Relaxed structures from a DFT study of an O vacancy near the interface of amorphous Al2O3 on amorphous InGaZn4O7

They can include metastable forms and reference structures, such as a clean host or a free molecule. Learned potentials proposed many of the starting structures, and made any amorphous part.

A reaction's end (Al52Ga11H2In11O154Zn44), relaxed in HSE06:
274
Lattice="11 0 0 0 11 0 0 0 25.5228" pbc="T T T"
O 8.643 7.695 0.238
Al 10.782 4.573 0.26
Zn 0.902 1.482 0.392
Zn 5.088 8.675 0.42
Ga 6.673 0.456 0.49
Zn 10.665 7.805 0.517
In 7.654 5.785 0.567
O 7.074 9.688 0.582
O 3.247 9.074 0.75
Zn 3.649 3.662 0.964
O 2.857 1.63 1.245
Zn 8.646 2.273 1.348
O 3.051 5.515 1.443
O 5.984 7.164 1.36
O 10.482 1.567 1.806
O 7.757 4.006 1.8
O 10.965 4.492 2
O 6.941 1.326 2.056
O 0.778 7.632 2.188
In 7.726 8.368 2.167
In 5.761 3.289 2.435
Zn 4.484 6.502 2.44
Zn 1.356 5.781 2.476
Zn 2.33 8.889 2.474
O 8.477 6.467 2.68
Zn 10.661 10.902 2.78
Ga 2.864 1.133 3.001
O 9.501 9.333 3.011
O 1.677 10.681 3.111
Zn 0.205 2.929 3.154
Zn 10.467 7.678 3.643
O 3.79 8.018 3.585
O 6.925 9.607 3.631
O 4.759 5.036 3.667
O 4.499 1.011 3.809
O 2.053 2.621 3.807
In 8.451 4.651 3.773
Zn 6.524 0.831 3.876
O 6.853 2.971 4.235
O 1.795 5.638 4.46
Zn 5.354 8.866 4.489
Ga 8.628 10.015 4.622
O 10.057 3.531 4.668
O 10.236 0.222 4.759
In 3.171 4.075 4.786
O 0.882 8.472 4.947
Zn 2.573 7.46 5.051
Zn 1.013 10.405 5.091
Zn 5.63 5.812 5.175
O 9.868 6.497 5.157
O 7.666 0.408 5.421
O 7.524 5.222 5.59
Zn 4.194 0.595 5.652
In 0.208 4.964 5.722
O 6.298 7.508 5.697
Zn 9.372 1.533 5.977
Ga 8.106 7.002 6.024
O 8.865 8.783 5.959
O 4.955 9.86 6.099
O 2.363 0.279 6.171
O 4.585 4.454 6.233
In 6.533 3.299 6.282
O 1.691 3.677 6.62
In 10.722 8.029 6.67
O 3.259 7.771 6.844
O 5.371 1.536 6.947
Zn 6.538 10.833 6.895
Zn 1.486 1.724 6.995
O 8.227 2.465 7.244
Zn 5.273 8.266 7.324
Zn 2.759 9.656 7.405
O 0.536 6.206 7.462
O 10.701 1.483 7.603
O 0.791 9.431 7.664
O 8.723 7 7.842
Zn 4.683 5.092 8.089
Zn 2.305 6.864 8.235
O 6.275 4.069 8.302
O 6.633 9.638 8.418
Zn 4.248 1.253 8.522
Ga 1.926 3.897 8.481
Zn 9.741 2.897 8.588
O 5.572 6.778 8.559
Zn 0.04 10.87 8.662
O 2.559 2.186 8.834
Zn 7.043 2.395 8.868
Zn 7.313 5.691 8.881
O 3.825 10.369 8.897
Zn 10.231 5.783 8.977
O 3.062 5.158 9.129
In 8.25 8.604 9.172
O 0.377 4.009 9.424
O 8.791 4.517 9.382
O 9.485 10.172 9.702
O 5.683 1.426 9.918
O 2.43 7.735 9.902
O 8.597 2.077 10.13
Zn 5.66 10.302 10.11
O 1.166 0.014 10.276
O 10.5 7.129 10.328
Zn 5.503 7.312 10.408
O 7.521 7.155 10.459
In 2.838 9.653 10.662
Ga 8.578 0.404 10.857
In 2.163 1.736 10.933
Ga 8.437 3.718 11.131
Ga 1.139 7.28 11.092
Zn 3.471 5.126 11.217
O 4.753 8.889 11.247
O 7.187 10.382 11.341
Ga 5.409 2.489 11.386
O 6.616 3.899 11.386
Zn 0.409 4.423 11.383
Zn 10.787 9.984 11.402
O 3.713 3.203 11.479
Zn 9.007 6.973 11.722
O 3.502 0.356 11.784
O 9.614 4.958 11.869
O 4.943 6.156 11.947
O 1.215 8.846 12.047
O 0.746 2.672 12.142
O 1.725 5.772 12.072
O 9.792 0.423 12.212
O 9.414 8.662 12.659
Zn 6.47 5.322 12.782
O 8.489 2.657 12.907
Zn 4.728 7.868 12.966
Zn 7.745 9.574 13.009
O 5.648 1.634 13.117
Ga 10.215 1.991 13.118
Al 4.129 0.542 13.39
O 8.002 6.237 13.625
Zn 0.032 8.588 13.689
Zn 9.68 5.306 13.81
O 3.014 7.543 13.872
Al 2.028 6.072 14.011
Ga 7.133 2.42 14.106
Zn 1.595 2.704 14.119
Zn 4.337 3.248 14.065
O 6.333 8.309 14.105
O 2.763 4.433 14.22
O 0.248 6.684 14.238
O 3.21 1.664 14.278
O 6.202 4.061 14.336
O 4.236 9.995 14.31
O 0.215 1.28 14.428
O 10.591 3.768 14.379
O 7.217 10.612 14.6
O 1.253 9.646 14.822
Al 2.864 8.938 14.919
Al 7.571 7.317 14.972
Al 5.787 9.75 15.242
Al 0.382 0.013 15.54
O 7.805 1.862 15.757
O 9.025 7.845 15.841
O 9.736 10.425 15.943
Al 8.137 0.156 15.962
Al 5.917 4.75 16.047
O 4.396 5.695 15.976
O 1.867 6.006 15.974
Al 10.8 3.779 16.093
Al 3 4.43 16.113
Al 0.235 6.699 16.053
O 4.61 3.229 16.16
O 1.531 3.252 16.253
O 6.905 6.333 16.263
O 5.35 0.139 16.543
O 10.122 5.426 16.576
O 3.202 8.436 16.563
O 6.325 8.861 16.684
Al 9.751 8.963 16.943
O 0.927 0.518 17.049
O 7.393 4.119 16.97
O 0.351 8.191 17.037
Al 4.849 1.751 17.098
O 9.875 2.864 17.2
Al 3.529 6.505 17.35
Al 1.649 1.973 17.506
Al 7.988 2.514 17.501
Al 8.523 5.375 17.474
O 7.76 10.94 17.7
Al 6.459 7.45 17.792
Al 1.937 8.672 17.796
O 3.303 1.481 17.936
O 3.115 4.737 17.88
Al 6.096 10.213 17.96
O 6.188 2.286 18.196
O 5.048 6.563 18.406
O 7.81 6.583 18.592
O 2.414 7.191 18.557
O 9.488 9.345 18.657
O 1.117 2.918 18.898
O 2.197 10.027 18.85
O 8.831 1.841 19.026
Al 10.209 3.043 19.042
O 9.148 4.523 19.033
O 6.081 8.792 19.079
Al 8.969 0.08 19.21
O 5.086 0.065 19.315
Al 3.324 0.308 19.285
Al 2.552 4.17 19.404
Al 5.712 3.039 19.692
O 3.93 3.061 20.013
O 1.193 5.247 20.019
Al 5.217 5.923 20.035
Al 10.002 8.365 20.023
O 6.452 4.636 20.064
Al 8.193 5.561 20.101
O 0.73 8.371 20.145
O 10.693 0.205 20.237
Al 2.066 6.943 20.262
Al 1.182 10.106 20.445
O 3.59 5.586 20.544
O 9.411 6.813 20.547
Al 5.113 8.606 20.542
O 7.773 10.824 20.519
Al 6.122 0.309 20.832
O 2.487 0.34 20.863
O 10.518 3.009 20.883
O 3.387 8.296 20.877
O 5.838 2.014 21.129
O 5.912 7.104 21.196
Al 0.678 4.248 21.331
O 9.378 9.066 21.53
Al 10.77 1.405 21.613
O 5.374 9.932 21.644
Al 4.158 2.629 21.799
O 2.357 3.714 21.968
O 8.145 5.406 22.047
O 1.873 6.688 22.042
Al 9.028 7.338 22.194
Al 8.434 10.432 22.172
Al 3.369 5.34 22.401
O 0.897 10.052 22.4
O 9.307 1.01 22.492
O 4.892 4.16 22.471
Al 3.023 8.053 22.648
Al 2.275 0.311 22.722
O 1.086 1.744 22.781
O 10.857 4.855 22.78
O 3.922 1.185 22.89
Al 6.579 4.507 22.874
O 6.881 0.265 22.963
O 7.837 3.264 23.116
O 4.235 6.811 23.119
O 7.665 7.792 23.133
Al 9.179 4.479 23.226
Al 5.97 7.22 23.154
O 10.459 7.5 23.232
O 3.366 9.722 23.36
Al 5.129 10.453 23.369
Al 7.979 1.567 23.499
Al 0.84 6.374 23.531
Al 10.663 9.289 23.493
Al 1.808 3.318 23.746
O 2.274 5.124 23.895
O 8.993 9.87 23.857
O 5.802 8.823 24.117
O 6.476 5.714 24.153
O 2.045 7.794 24.185
H 5.486 3.139 24.571
Al 7.77 8.828 24.617
O 2.092 0.309 24.714
O 3.293 2.935 24.678
H 6.172 3.039 24.851
Al 2.175 9.468 24.904
O 0.569 3.192 25.038
O 9.19 4.705 24.979
O 5.062 0.334 25.082
Al 3.556 1.262 25.086
O 0.368 9.418 25.145
O 8.007 1.46 25.213
O 0.445 6.123 25.324
Zn 2.623 6.376 25.373

A reaction's end (Al52Ga11H2In11O154Zn44), relaxed in HSE06:
274
Lattice="11 0 0 0 11 0 0 0 25.5228" pbc="T T T"
Al 3.643 1.339 0.003
Zn 3.517 4.419 0.127
Zn 0.549 1.346 0.205
O 8.559 7.743 0.19
Al 10.722 4.592 0.314
Zn 2.229 7.039 0.388
Zn 10.52 7.907 0.413
Zn 5.09 8.682 0.372
Ga 6.664 0.53 0.456
In 7.604 5.824 0.606
O 7.015 9.746 0.566
O 3.192 8.887 0.761
H 5.123 4.263 0.887
Zn 8.588 2.344 1.405
O 6.008 7.199 1.408
O 2.946 5.68 1.468
O 3.929 1.837 1.673
O 10.418 1.592 1.83
O 7.719 4.054 2.007
O 6.835 1.428 2.055
O 10.852 4.506 2.098
O 0.83 7.651 2.077
In 7.717 8.462 2.116
In 5.636 3.252 2.382
Zn 4.468 6.528 2.407
Zn 1.31 5.752 2.584
O 8.703 6.642 2.588
Zn 2.339 8.945 2.601
Zn 10.695 10.937 2.82
O 9.494 9.408 2.955
O 1.657 10.726 3.019
Ga 3.031 0.993 3.051
Zn 0.315 2.839 3.152
O 4.751 4.939 3.476
Zn 10.432 7.719 3.518
In 8.877 4.86 3.641
O 3.761 7.957 3.612
O 6.917 9.596 3.639
O 4.394 0.063 3.846
Zn 6.324 0.659 3.816
O 2.165 2.496 3.796
O 5.651 2.537 4.371
Zn 5.231 8.995 4.449
O 1.854 5.529 4.477
Ga 8.615 10.017 4.601
O 10.165 3.448 4.666
O 10.255 0.183 4.801
In 3.291 3.949 4.751
O 0.87 8.407 4.843
Zn 5.675 5.758 4.957
O 9.896 6.343 5.071
Zn 2.563 7.369 5.067
O 7.53 5.046 5.293
Zn 0.978 10.34 5.255
O 7.651 0.422 5.37
O 6.323 7.408 5.608
Zn 4.264 0.544 5.715
In 0.296 4.867 5.766
O 8.889 8.665 5.816
Ga 8.098 6.889 5.931
Zn 9.388 1.527 5.963
O 2.41 0.274 6.189
In 6.449 3.243 6.201
O 4.599 4.593 6.172
O 5.014 9.771 6.22
In 10.718 7.963 6.593
O 1.768 3.622 6.66
O 3.228 7.738 6.838
Zn 6.598 10.807 6.909
O 5.375 1.48 7.036
Zn 1.504 1.683 7.039
O 8.191 2.479 7.157
Zn 5.323 8.16 7.262
O 0.533 6.192 7.438
O 0.749 9.512 7.435
Zn 2.816 9.623 7.408
O 10.695 1.485 7.608
O 8.709 6.925 7.752
Zn 4.683 5.109 8.043
O 6.267 4.058 8.221
Zn 2.317 6.813 8.235
O 6.731 9.64 8.442
Ga 1.957 3.858 8.525
Zn 4.234 1.204 8.585
Zn 9.703 2.877 8.562
O 5.583 6.768 8.56
Zn 0.045 10.836 8.643
Zn 6.996 2.374 8.812
O 2.551 2.144 8.881
Zn 7.309 5.651 8.854
O 3.83 10.324 8.931
Zn 10.234 5.746 8.974
O 3.088 5.142 9.136
In 8.307 8.535 9.15
O 0.385 4.021 9.419
O 8.787 4.484 9.36
O 9.506 10.136 9.688
O 5.685 1.41 9.94
O 2.352 7.756 9.858
O 8.56 2.053 10.084
Zn 5.692 10.256 10.098
O 10.456 7.137 10.292
O 1.171 10.975 10.252
O 7.536 7.109 10.431
Zn 5.526 7.29 10.417
In 2.846 9.623 10.691
Ga 8.572 0.381 10.823
In 2.146 1.698 10.97
Ga 8.423 3.687 11.117
Ga 1.098 7.273 11.076
Zn 3.47 5.106 11.25
O 4.758 8.858 11.252
Ga 5.405 2.476 11.4
O 6.606 3.896 11.37
Zn 0.404 4.408 11.385
Zn 10.785 9.976 11.4
O 7.189 10.378 11.355
O 3.703 3.181 11.484
Zn 8.987 6.966 11.741
O 3.476 0.324 11.823
O 9.601 4.937 11.853
O 4.945 6.146 11.955
O 1.204 8.826 12.048
O 1.709 5.774 12.054
O 9.799 0.437 12.168
O 0.737 2.664 12.151
O 9.413 8.666 12.654
Zn 6.471 5.304 12.788
O 8.468 2.637 12.893
Zn 4.736 7.857 12.986
Zn 7.749 9.587 13.024
O 5.634 1.632 13.135
Ga 10.199 1.983 13.124
Al 4.119 0.535 13.421
O 8.005 6.243 13.613
Zn 0.029 8.591 13.696
Zn 9.671 5.286 13.801
O 3.009 7.54 13.876
Al 2.01 6.075 14.022
Ga 7.125 2.418 14.117
Zn 1.581 2.694 14.139
Zn 4.326 3.249 14.096
O 6.348 8.329 14.106
O 2.747 4.435 14.216
O 0.223 6.678 14.221
O 3.199 1.663 14.298
O 6.2 4.064 14.342
O 4.234 9.988 14.34
O 0.209 1.248 14.415
O 10.551 3.737 14.388
O 7.221 10.636 14.611
O 1.25 9.632 14.847
Al 2.865 8.921 14.944
Al 7.574 7.317 14.974
Al 5.798 9.762 15.257
Al 0.377 0.006 15.558
O 7.809 1.881 15.768
O 9.048 7.828 15.842
Al 8.135 0.174 15.983
O 4.36 5.697 15.994
O 1.822 6.006 15.96
Al 0.193 6.712 16.043
O 9.725 10.42 15.957
Al 10.779 3.777 16.104
Al 2.968 4.455 16.123
Al 5.907 4.774 16.058
O 4.61 3.247 16.166
O 1.512 3.26 16.246
O 6.827 6.37 16.229
O 5.35 0.155 16.554
O 10.116 5.419 16.579
O 3.195 8.405 16.586
O 6.362 8.888 16.701
O 7.409 4.151 16.976
Al 9.743 8.962 16.964
O 0.911 0.544 17.06
Al 4.859 1.775 17.107
O 0.341 8.183 17.062
O 9.864 2.877 17.235
Al 3.538 6.501 17.397
Al 1.639 1.999 17.512
Al 7.98 2.533 17.519
Al 8.569 5.352 17.538
O 7.751 10.989 17.725
Al 6.446 7.446 17.793
Al 1.93 8.641 17.821
O 3.3 1.511 17.919
O 3.075 4.746 17.896
Al 6.097 10.227 17.976
O 6.188 2.322 18.203
O 5.046 6.553 18.431
O 7.803 6.581 18.561
O 2.432 7.19 18.614
O 9.499 9.416 18.665
O 2.219 10.025 18.828
O 1.114 2.943 18.903
O 8.813 1.884 19.071
Al 10.219 3.057 19.09
O 9.194 4.559 19.09
O 6.028 8.804 19.087
Al 8.957 0.125 19.229
Al 3.337 0.323 19.232
O 5.093 0.105 19.311
Al 2.53 4.189 19.436
Al 5.746 3.092 19.708
O 3.941 3.106 20.03
O 6.478 4.677 20.044
O 1.173 5.271 20.07
Al 8.215 5.611 20.144
Al 5.222 5.922 20.073
Al 10.025 8.489 20.056
O 10.689 0.227 20.242
O 0.752 8.4 20.158
Al 2.072 6.944 20.325
Al 1.194 10.135 20.409
O 9.357 6.982 20.452
O 7.768 10.815 20.548
O 3.588 5.592 20.598
Al 5.093 8.623 20.581
Al 6.112 0.344 20.838
O 2.459 0.414 20.777
O 10.572 2.99 20.933
O 3.359 8.327 20.965
O 5.866 2.053 21.125
O 5.896 7.129 21.204
Al 0.645 4.297 21.399
O 9.494 9.149 21.635
Al 10.787 1.385 21.662
O 5.34 9.98 21.658
Al 4.174 2.634 21.785
O 2.277 3.712 22.025
O 8.428 5.535 22.012
O 1.887 6.631 22.124
Al 9.051 7.278 22.183
Al 8.417 10.475 22.212
O 0.936 10.099 22.35
O 9.306 1.044 22.532
Al 3.336 5.333 22.477
Al 2.362 0.318 22.578
O 4.767 4.114 22.621
Al 3.022 8.059 22.733
O 3.958 1.155 22.764
O 1.103 1.635 22.924
O 10.893 4.785 22.934
O 6.872 0.32 22.999
Al 5.994 7.128 23.118
O 7.662 7.779 23.104
O 7.805 3.324 23.162
O 4.239 6.811 23.156
O 10.481 7.476 23.241
Al 9.102 4.551 23.272
Al 10.62 9.293 23.356
O 3.278 9.836 23.449
Al 5.092 10.561 23.371
Al 7.978 1.627 23.544
Al 0.879 6.357 23.635
Al 6.197 4.024 23.655
Al 1.712 3.268 23.773
O 8.953 9.888 23.873
O 2.33 5.083 24.064
O 5.782 8.827 24.081
O 1.973 7.87 24.198
O 6.454 5.666 24.255
Al 7.691 8.862 24.558
H 5.891 2.874 24.733
O 3.124 2.789 24.758
Al 2.126 9.586 24.962
O 5.04 0.334 25.086
O 0.474 3.178 25.109
O 9.123 4.729 25.066
O 0.306 9.527 25.056
O 8.11 1.443 25.264
O 2.169 0.354 25.399
O 0.375 6.159 25.395

A reaction's end (Al52Ga11In11O154Zn44), relaxed in HSE06:
272
Lattice="11 0 0 0 11 0 0 0 25.5228" pbc="T T T"
O 8.621 7.746 0.195
Al 10.758 4.59 0.312
Zn 0.922 1.5 0.42
Zn 5.088 8.716 0.44
Ga 6.657 0.514 0.527
Zn 10.636 7.821 0.544
In 7.646 5.829 0.587
O 7.048 9.738 0.578
O 3.244 9.077 0.759
Zn 3.761 3.713 0.871
O 2.89 1.639 1.25
Zn 8.66 2.288 1.406
O 3.058 5.516 1.426
O 6.007 7.192 1.368
O 10.507 1.604 1.836
O 7.834 4.035 1.979
O 6.971 1.34 2.112
O 10.919 4.522 2.077
In 7.74 8.442 2.134
O 0.803 7.627 2.188
In 5.816 3.34 2.418
Zn 4.48 6.533 2.411
Zn 1.39 5.786 2.496
O 8.612 6.585 2.55
Zn 2.339 8.891 2.491
Zn 10.636 10.931 2.791
Ga 2.895 1.018 2.966
O 9.501 9.368 3.004
O 1.605 10.655 3.081
Zn 0.32 2.899 3.181
O 4.797 5.046 3.582
Zn 10.503 7.742 3.638
O 3.782 7.996 3.591
O 4.4 0.376 3.733
In 8.855 4.878 3.685
O 6.928 9.585 3.656
O 2.176 2.547 3.815
Zn 6.397 0.721 3.879
O 6.062 2.644 4.361
O 1.869 5.582 4.457
Zn 5.309 8.904 4.483
Ga 8.623 10 4.638
O 10.175 3.512 4.674
In 3.291 4.027 4.745
O 10.243 0.194 4.8
O 0.904 8.443 4.965
Zn 5.694 5.793 5.078
O 9.908 6.398 5.062
Zn 2.6 7.412 5.068
Zn 1.035 10.39 5.082
O 7.572 5.122 5.387
O 7.664 0.371 5.45
Zn 4.205 0.555 5.641
O 6.344 7.462 5.685
In 0.314 4.925 5.754
O 8.919 8.691 5.895
Zn 9.365 1.454 6.04
Ga 8.13 6.921 5.986
O 2.367 0.252 6.192
O 4.605 4.55 6.215
O 4.955 9.8 6.161
In 6.494 3.267 6.263
O 1.748 3.634 6.663
In 10.751 8.021 6.686
O 3.26 7.73 6.861
Zn 6.521 10.819 6.923
O 5.321 1.491 6.984
Zn 1.487 1.693 7.016
O 8.209 2.462 7.228
Zn 5.303 8.206 7.311
Zn 2.795 9.627 7.412
O 0.54 6.199 7.459
O 10.699 1.46 7.641
O 0.814 9.404 7.702
O 8.724 6.94 7.808
Zn 4.677 5.104 8.075
O 6.27 4.059 8.271
Zn 2.315 6.842 8.262
O 6.662 9.618 8.439
Ga 1.944 3.86 8.522
Zn 4.225 1.214 8.557
Zn 9.727 2.88 8.598
O 5.58 6.765 8.583
Zn 0.057 10.843 8.695
O 2.544 2.148 8.891
Zn 7.022 2.387 8.864
Zn 7.305 5.663 8.892
O 3.826 10.331 8.936
Zn 10.23 5.755 8.982
O 3.075 5.133 9.154
In 8.268 8.559 9.161
O 0.376 4.012 9.432
O 8.784 4.493 9.392
O 9.48 10.143 9.712
O 5.678 1.418 9.934
O 2.427 7.704 9.932
O 8.58 2.058 10.131
Zn 5.66 10.272 10.117
O 10.484 7.119 10.322
O 1.161 10.988 10.316
Zn 5.506 7.3 10.43
O 7.526 7.129 10.458
In 2.833 9.626 10.691
Ga 8.562 0.381 10.853
In 2.155 1.711 10.981
Ga 8.426 3.698 11.143
Ga 1.119 7.261 11.105
Zn 3.464 5.116 11.236
O 4.75 8.868 11.274
Ga 5.402 2.473 11.404
O 6.606 3.889 11.393
Zn 0.397 4.409 11.396
Zn 10.771 9.964 11.423
O 7.169 10.38 11.365
O 3.708 3.191 11.525
Zn 8.998 6.961 11.735
O 3.499 0.334 11.812
O 9.601 4.947 11.878
O 4.937 6.143 11.967
O 1.708 5.758 12.091
O 1.197 8.821 12.067
O 9.771 0.409 12.216
O 0.725 2.66 12.159
O 9.398 8.648 12.675
Zn 6.463 5.306 12.796
O 8.475 2.651 12.923
Zn 4.717 7.852 12.991
Zn 7.733 9.572 13.027
O 5.636 1.627 13.141
Ga 10.196 1.971 13.126
Al 4.117 0.536 13.417
O 7.991 6.227 13.642
Zn 0.016 8.578 13.709
Zn 9.668 5.295 13.821
O 3.001 7.536 13.895
Al 2.011 6.068 14.032
Ga 7.117 2.416 14.124
Zn 1.569 2.703 14.147
Zn 4.312 3.248 14.067
O 6.321 8.303 14.128
O 2.742 4.432 14.245
O 3.187 1.662 14.289
O 0.233 6.676 14.26
O 4.221 9.991 14.336
O 0.195 1.269 14.44
O 10.579 3.764 14.401
O 6.183 4.057 14.353
O 7.202 10.609 14.62
O 1.235 9.64 14.841
Al 2.848 8.934 14.939
Al 7.559 7.31 14.987
Al 5.772 9.746 15.261
Al 0.364 0.008 15.557
O 7.786 1.864 15.777
O 9.01 7.844 15.856
Al 8.118 0.159 15.983
O 4.377 5.695 16.001
O 1.851 6.009 16.002
O 9.716 10.426 15.963
Al 10.779 3.783 16.115
Al 2.985 4.426 16.138
Al 5.896 4.748 16.063
Al 0.217 6.699 16.075
O 4.586 3.228 16.175
O 1.51 3.253 16.274
O 6.89 6.333 16.284
O 5.329 0.143 16.562
O 10.1 5.429 16.598
O 3.181 8.438 16.586
O 6.306 8.864 16.707
O 7.369 4.12 16.991
Al 9.731 8.964 16.96
O 0.908 0.519 17.065
Al 4.825 1.753 17.118
O 0.331 8.193 17.058
O 9.853 2.868 17.22
Al 3.499 6.506 17.369
Al 1.624 1.976 17.527
Al 7.965 2.517 17.522
Al 8.494 5.383 17.491
O 7.737 10.949 17.721
Al 6.433 7.454 17.814
Al 1.916 8.678 17.819
O 3.093 4.736 17.907
O 3.279 1.488 17.959
Al 6.073 10.218 17.979
O 6.16 2.293 18.219
O 5.021 6.57 18.426
O 7.784 6.59 18.615
O 2.39 7.197 18.58
O 9.466 9.354 18.672
O 1.091 2.922 18.918
O 2.171 10.034 18.873
O 8.809 1.851 19.047
Al 10.185 3.054 19.062
O 9.12 4.531 19.052
O 6.055 8.8 19.101
Al 8.947 0.089 19.227
O 5.059 0.073 19.332
Al 3.297 0.317 19.308
Al 2.519 4.174 19.431
Al 5.68 3.047 19.713
O 3.899 3.067 20.046
O 1.158 5.259 20.038
Al 9.975 8.37 20.035
O 6.419 4.645 20.09
Al 8.167 5.566 20.123
Al 5.183 5.932 20.055
O 0.702 8.38 20.166
O 10.665 0.22 20.265
Al 2.036 6.95 20.284
Al 1.153 10.116 20.469
O 7.748 10.843 20.534
O 3.558 5.595 20.57
O 9.385 6.818 20.573
Al 5.085 8.617 20.564
Al 6.095 0.321 20.842
O 2.457 0.35 20.886
O 10.493 3.029 20.903
O 3.359 8.307 20.901
O 5.815 2.024 21.151
O 5.875 7.111 21.219
Al 0.638 4.277 21.36
O 9.347 9.083 21.532
Al 10.744 1.429 21.636
O 5.352 9.947 21.661
Al 4.14 2.638 21.832
O 2.313 3.736 21.991
O 8.109 5.402 22.069
O 1.838 6.696 22.064
Al 9.006 7.37 22.209
Al 8.42 10.464 22.18
Al 3.334 5.35 22.426
O 0.874 10.061 22.424
O 9.271 1.054 22.51
O 4.858 4.168 22.508
Al 2.248 0.321 22.745
Al 2.991 8.066 22.668
O 1.057 1.756 22.812
O 10.808 4.864 22.819
O 3.904 1.183 22.907
Al 6.541 4.54 22.88
O 6.863 0.276 22.992
O 4.202 6.824 23.148
O 7.63 7.818 23.127
O 7.759 3.287 23.196
Al 5.938 7.239 23.174
Al 9.126 4.492 23.277
O 10.431 7.521 23.253
O 3.345 9.732 23.382
Al 5.109 10.476 23.383
Al 7.946 1.587 23.538
Al 10.648 9.305 23.528
Al 0.803 6.386 23.559
Al 1.774 3.338 23.77
O 2.236 5.142 23.92
O 8.98 9.9 23.858
O 5.78 8.844 24.13
O 6.451 5.731 24.175
O 2.005 7.813 24.201
Al 7.737 8.87 24.602
O 2.083 0.324 24.733
O 3.278 2.949 24.659
Al 2.158 9.484 24.927
O 9.155 4.707 25.039
O 5.064 0.373 25.092
Al 3.552 1.285 25.086
O 0.558 3.217 25.091
O 0.35 9.44 25.177
O 7.995 1.508 25.254
O 0.408 6.135 25.354
Zn 2.603 6.408 25.384
